Relaxed structures from a DFT study of HF adsorbed on bare anatase TiO2(001)

They can include metastable forms and reference structures, such as a clean host or a free molecule. Learned potentials proposed many of the starting structures, and made any amorphous part.

A slab (FHO72Ti36), relaxed in r2SCAN+rVV10 with the first 54 atoms held:
110
Lattice="11.3252 0 0 0 11.3252 0 0 0 25" pbc="T T F"
O 3.769 2.027 5
O 7.544 2.027 5
O 11.319 2.027 5
O 3.769 5.802 5
O 7.544 5.802 5
O 11.319 5.802 5
O 3.769 9.577 5
O 7.544 9.577 5
O 11.319 9.577 5
Ti 3.769 3.681 5.552
Ti 7.544 3.681 5.552
Ti 11.319 3.681 5.552
Ti 3.769 7.456 5.552
Ti 7.544 7.456 5.552
Ti 11.319 7.456 5.552
Ti 3.769 11.231 5.552
Ti 7.544 11.231 5.552
Ti 11.319 11.231 5.552
O 1.882 0.134 5.915
O 5.657 0.134 5.915
O 9.432 0.134 5.915
O 1.882 3.909 5.915
O 5.657 3.909 5.915
O 9.432 3.909 5.915
O 1.882 7.684 5.915
O 5.657 7.684 5.915
O 9.432 7.684 5.915
O 3.769 3.637 7.476
O 7.544 3.637 7.476
O 11.319 3.637 7.476
O 3.769 7.412 7.476
O 7.544 7.412 7.476
O 11.319 7.412 7.476
O 3.769 11.187 7.476
O 7.544 11.187 7.476
O 11.319 11.187 7.476
Ti 1.881 3.761 7.87
Ti 5.657 3.761 7.87
Ti 9.432 3.761 7.87
Ti 1.881 7.536 7.87
Ti 5.657 7.536 7.87
Ti 9.432 7.536 7.87
Ti 1.881 11.311 7.87
Ti 5.657 11.311 7.87
Ti 9.432 11.311 7.87
O 1.881 1.839 8.29
O 5.657 1.839 8.29
O 9.432 1.839 8.29
O 1.881 5.614 8.29
O 5.657 5.614 8.29
O 9.432 5.614 8.29
O 1.881 9.389 8.29
O 5.657 9.389 8.29
O 9.432 9.389 8.29
O 1.893 3.73 9.852
O 5.656 3.72 9.858
O 9.42 3.73 9.852
O 1.916 7.501 9.852
O 5.657 7.506 9.861
O 9.397 7.501 9.852
O 1.81 11.284 9.873
O 5.656 11.28 9.861
O 9.503 11.284 9.873
Ti 1.912 5.637 10.247
Ti 9.401 5.637 10.247
Ti 1.851 1.858 10.278
Ti 5.656 1.873 10.288
Ti 9.462 1.858 10.278
Ti 5.656 5.653 10.267
Ti 1.836 9.409 10.29
Ti 5.657 9.429 10.294
Ti 9.477 9.409 10.29
O 11.319 5.617 10.617
O 3.753 1.751 10.682
O 7.559 1.751 10.682
O 11.319 1.939 10.699
O 3.781 5.523 10.657
O 7.532 5.523 10.657
O 11.319 9.247 10.683
O 3.757 9.328 10.681
O 7.556 9.328 10.681
O 5.656 1.982 12.244
O 1.886 5.726 12.196
O 9.428 5.726 12.196
O 5.656 5.762 12.229
O 1.843 9.466 12.246
O 5.657 9.525 12.247
O 9.47 9.467 12.246
O 1.845 1.995 12.26
O 9.468 1.996 12.259
Ti 11.319 5.704 12.508
Ti 3.758 1.765 12.595
Ti 7.555 1.766 12.595
Ti 3.776 5.543 12.589
Ti 7.537 5.543 12.589
Ti 3.751 9.301 12.591
Ti 7.562 9.301 12.591
Ti 11.319 2.32 12.68
Ti 11.319 9.077 12.753
O 3.742 0.102 13.114
O 7.571 0.102 13.114
O 3.767 3.887 13.137
O 7.546 3.887 13.137
O 3.761 7.632 13.119
O 7.552 7.632 13.119
O 11.32 4 13.234
O 11.319 7.364 13.273
F 11.317 1.327 14.185
O 11.32 10.007 14.261
H 11.322 10.968 14.409

A slab (FHO72Ti36), relaxed in r2SCAN+rVV10 with the first 54 atoms held:
110
Lattice="11.3252 0 0 0 11.3252 0 0 0 25" pbc="T T F"
O 3.769 2.027 5
O 7.544 2.027 5
O 11.319 2.027 5
O 3.769 5.802 5
O 7.544 5.802 5
O 11.319 5.802 5
O 3.769 9.577 5
O 7.544 9.577 5
O 11.319 9.577 5
Ti 3.769 3.681 5.552
Ti 7.544 3.681 5.552
Ti 11.319 3.681 5.552
Ti 3.769 7.456 5.552
Ti 7.544 7.456 5.552
Ti 11.319 7.456 5.552
Ti 3.769 11.231 5.552
Ti 7.544 11.231 5.552
Ti 11.319 11.231 5.552
O 1.882 0.134 5.915
O 5.657 0.134 5.915
O 9.432 0.134 5.915
O 1.882 3.909 5.915
O 5.657 3.909 5.915
O 9.432 3.909 5.915
O 1.882 7.684 5.915
O 5.657 7.684 5.915
O 9.432 7.684 5.915
O 3.769 3.637 7.476
O 7.544 3.637 7.476
O 11.319 3.637 7.476
O 3.769 7.412 7.476
O 7.544 7.412 7.476
O 11.319 7.412 7.476
O 3.769 11.187 7.476
O 7.544 11.187 7.476
O 11.319 11.187 7.476
Ti 1.881 3.761 7.87
Ti 5.657 3.761 7.87
Ti 9.432 3.761 7.87
Ti 1.881 7.536 7.87
Ti 5.657 7.536 7.87
Ti 9.432 7.536 7.87
Ti 1.881 11.311 7.87
Ti 5.657 11.311 7.87
Ti 9.432 11.311 7.87
O 1.881 1.839 8.29
O 5.657 1.839 8.29
O 9.432 1.839 8.29
O 1.881 5.614 8.29
O 5.657 5.614 8.29
O 9.432 5.614 8.29
O 1.881 9.389 8.29
O 5.657 9.389 8.29
O 9.432 9.389 8.29
O 1.952 3.727 9.873
O 5.585 3.727 9.873
O 9.431 3.725 9.859
O 1.873 7.506 9.852
O 5.664 7.506 9.852
O 9.431 7.497 9.859
O 1.845 11.276 9.85
O 5.693 11.276 9.85
O 9.431 11.285 9.86
Ti 1.851 9.411 10.249
Ti 5.687 9.411 10.249
Ti 1.916 1.863 10.278
Ti 5.622 1.863 10.278
Ti 9.431 1.878 10.291
Ti 1.921 5.638 10.29
Ti 5.617 5.638 10.29
Ti 9.431 5.647 10.289
Ti 9.431 9.427 10.268
O 3.769 9.364 10.622
O 3.769 1.663 10.677
O 0.011 1.783 10.685
O 7.527 1.783 10.685
O 0.004 5.512 10.679
O 7.534 5.513 10.679
O 3.769 5.668 10.715
O 7.556 9.297 10.658
O 11.307 9.297 10.658
O 9.431 1.99 12.243
O 1.895 5.821 12.242
O 5.643 5.821 12.242
O 9.431 5.773 12.245
O 1.876 9.535 12.196
O 5.661 9.536 12.196
O 9.431 9.575 12.228
O 1.938 1.95 12.254
O 5.6 1.95 12.254
Ti 3.769 9.464 12.511
Ti 0.01 1.784 12.596
Ti 7.528 1.784 12.596
Ti 0.007 5.551 12.589
Ti 7.53 5.551 12.589
Ti 7.552 9.341 12.591
Ti 11.311 9.341 12.591
Ti 3.769 1.527 12.692
Ti 3.769 6.093 12.73
O 0.009 0.123 13.135
O 7.529 0.123 13.135
O 0.026 3.883 13.115
O 7.512 3.883 13.114
O 7.551 7.691 13.136
O 11.312 7.691 13.136
O 3.769 11.186 13.243
O 3.769 7.819 13.27
F 3.769 2.512 14.215
O 3.769 5.132 14.208
H 3.769 4.166 14.355

A slab (FHO72Ti36), relaxed in r2SCAN+rVV10 with the first 54 atoms held:
110
Lattice="11.3252 0 0 0 11.3252 0 0 0 25" pbc="T T F"
O 3.769 2.027 5
O 7.544 2.027 5
O 11.319 2.027 5
O 3.769 5.802 5
O 7.544 5.802 5
O 11.319 5.802 5
O 3.769 9.577 5
O 7.544 9.577 5
O 11.319 9.577 5
Ti 3.769 3.681 5.552
Ti 7.544 3.681 5.552
Ti 11.319 3.681 5.552
Ti 3.769 7.456 5.552
Ti 7.544 7.456 5.552
Ti 11.319 7.456 5.552
Ti 3.769 11.231 5.552
Ti 7.544 11.231 5.552
Ti 11.319 11.231 5.552
O 1.882 0.134 5.915
O 5.657 0.134 5.915
O 9.432 0.134 5.915
O 1.882 3.909 5.915
O 5.657 3.909 5.915
O 9.432 3.909 5.915
O 1.882 7.684 5.915
O 5.657 7.684 5.915
O 9.432 7.684 5.915
O 3.769 3.637 7.476
O 7.544 3.637 7.476
O 11.319 3.637 7.476
O 3.769 7.412 7.476
O 7.544 7.412 7.476
O 11.319 7.412 7.476
O 3.769 11.187 7.476
O 7.544 11.187 7.476
O 11.319 11.187 7.476
Ti 1.881 3.761 7.87
Ti 5.657 3.761 7.87
Ti 9.432 3.761 7.87
Ti 1.881 7.536 7.87
Ti 5.657 7.536 7.87
Ti 9.432 7.536 7.87
Ti 1.881 11.311 7.87
Ti 5.657 11.311 7.87
Ti 9.432 11.311 7.87
O 1.881 1.839 8.29
O 5.657 1.839 8.29
O 9.432 1.839 8.29
O 1.881 5.614 8.29
O 5.657 5.614 8.29
O 9.432 5.614 8.29
O 1.881 9.389 8.29
O 5.657 9.389 8.29
O 9.432 9.389 8.29
O 1.81 3.727 9.873
O 5.656 3.725 9.859
O 9.502 3.727 9.873
O 1.889 7.506 9.852
O 5.656 7.497 9.859
O 9.424 7.506 9.852
O 1.918 11.276 9.85
O 5.656 11.285 9.86
O 9.395 11.276 9.85
Ti 1.911 9.411 10.249
Ti 9.401 9.411 10.249
Ti 1.847 1.863 10.278
Ti 5.656 1.878 10.291
Ti 9.466 1.863 10.278
Ti 1.841 5.638 10.29
Ti 5.656 5.647 10.288
Ti 9.471 5.638 10.291
Ti 5.656 9.427 10.268
O 11.319 9.364 10.622
O 11.319 1.663 10.677
O 3.751 1.783 10.685
O 7.561 1.783 10.685
O 3.759 5.513 10.678
O 7.554 5.512 10.679
O 11.319 5.668 10.715
O 3.781 9.297 10.658
O 7.532 9.297 10.658
O 5.656 1.99 12.243
O 1.867 5.821 12.242
O 5.656 5.772 12.245
O 9.445 5.822 12.242
O 1.886 9.536 12.196
O 9.426 9.536 12.196
O 5.656 9.576 12.228
O 1.825 1.95 12.254
O 9.488 1.95 12.254
Ti 11.319 9.464 12.511
Ti 3.753 1.785 12.596
Ti 7.56 1.784 12.596
Ti 3.755 5.551 12.588
Ti 7.557 5.551 12.589
Ti 3.777 9.341 12.591
Ti 7.536 9.341 12.591
Ti 11.319 1.527 12.692
Ti 11.319 6.093 12.73
O 3.754 0.123 13.135
O 7.559 0.123 13.135
O 3.736 3.883 13.114
O 7.576 3.883 13.115
O 3.776 7.692 13.136
O 7.537 7.692 13.136
O 11.319 11.186 13.244
O 11.319 7.819 13.27
F 11.319 2.512 14.214
O 11.318 5.132 14.207
H 11.318 4.166 14.355

A slab (FHO72Ti36), relaxed in r2SCAN+rVV10 with the first 54 atoms held:
110
Lattice="11.3252 0 0 0 11.3252 0 0 0 25" pbc="T T F"
O 3.769 2.027 5
O 7.544 2.027 5
O 11.319 2.027 5
O 3.769 5.802 5
O 7.544 5.802 5
O 11.319 5.802 5
O 3.769 9.577 5
O 7.544 9.577 5
O 11.319 9.577 5
Ti 3.769 3.681 5.552
Ti 7.544 3.681 5.552
Ti 11.319 3.681 5.552
Ti 3.769 7.456 5.552
Ti 7.544 7.456 5.552
Ti 11.319 7.456 5.552
Ti 3.769 11.231 5.552
Ti 7.544 11.231 5.552
Ti 11.319 11.231 5.552
O 1.882 0.134 5.915
O 5.657 0.134 5.915
O 9.432 0.134 5.915
O 1.882 3.909 5.915
O 5.657 3.909 5.915
O 9.432 3.909 5.915
O 1.882 7.684 5.915
O 5.657 7.684 5.915
O 9.432 7.684 5.915
O 3.769 3.637 7.476
O 7.544 3.637 7.476
O 11.319 3.637 7.476
O 3.769 7.412 7.476
O 7.544 7.412 7.476
O 11.319 7.412 7.476
O 3.769 11.187 7.476
O 7.544 11.187 7.476
O 11.319 11.187 7.476
Ti 1.881 3.761 7.87
Ti 5.657 3.761 7.87
Ti 9.432 3.761 7.87
Ti 1.881 7.536 7.87
Ti 5.657 7.536 7.87
Ti 9.432 7.536 7.87
Ti 1.881 11.311 7.87
Ti 5.657 11.311 7.87
Ti 9.432 11.311 7.87
O 1.881 1.839 8.29
O 5.657 1.839 8.29
O 9.432 1.839 8.29
O 1.881 5.614 8.29
O 5.657 5.614 8.29
O 9.432 5.614 8.29
O 1.881 9.389 8.29
O 5.657 9.389 8.29
O 9.432 9.389 8.29
O 1.87 3.73 9.852
O 5.668 3.73 9.853
O 9.432 3.72 9.858
O 1.847 7.501 9.852
O 5.691 7.501 9.852
O 9.432 7.506 9.861
O 1.952 11.284 9.873
O 5.586 11.284 9.873
O 9.432 11.28 9.861
Ti 1.851 5.637 10.247
Ti 5.687 5.637 10.247
Ti 1.912 1.857 10.278
Ti 5.626 1.857 10.278
Ti 9.432 1.873 10.288
Ti 9.432 5.653 10.267
Ti 1.927 9.409 10.29
Ti 5.611 9.409 10.29
Ti 9.432 9.429 10.294
O 3.769 5.617 10.617
O 0.009 1.751 10.682
O 7.529 1.751 10.682
O 3.769 1.938 10.699
O 7.556 5.523 10.657
O 11.307 5.523 10.657
O 3.769 9.247 10.683
O 0.006 9.328 10.681
O 7.532 9.328 10.681
O 9.432 1.982 12.244
O 1.877 5.725 12.196
O 5.661 5.725 12.196
O 9.432 5.762 12.229
O 1.92 9.466 12.246
O 5.618 9.467 12.246
O 9.432 9.525 12.247
O 1.918 1.995 12.259
O 5.62 1.996 12.259
Ti 3.769 5.703 12.508
Ti 0.005 1.765 12.595
Ti 7.533 1.765 12.595
Ti 7.551 5.543 12.589
Ti 11.312 5.543 12.589
Ti 0.011 9.301 12.591
Ti 7.526 9.301 12.591
Ti 3.769 2.319 12.679
Ti 3.769 9.078 12.753
O 0.021 0.102 13.114
O 7.517 0.102 13.114
O 7.542 3.887 13.137
O 11.321 3.887 13.137
O 0.002 7.632 13.119
O 7.536 7.632 13.119
O 3.769 3.999 13.234
O 3.769 7.363 13.273
F 3.77 1.325 14.184
O 3.77 10.006 14.261
H 3.769 10.967 14.409
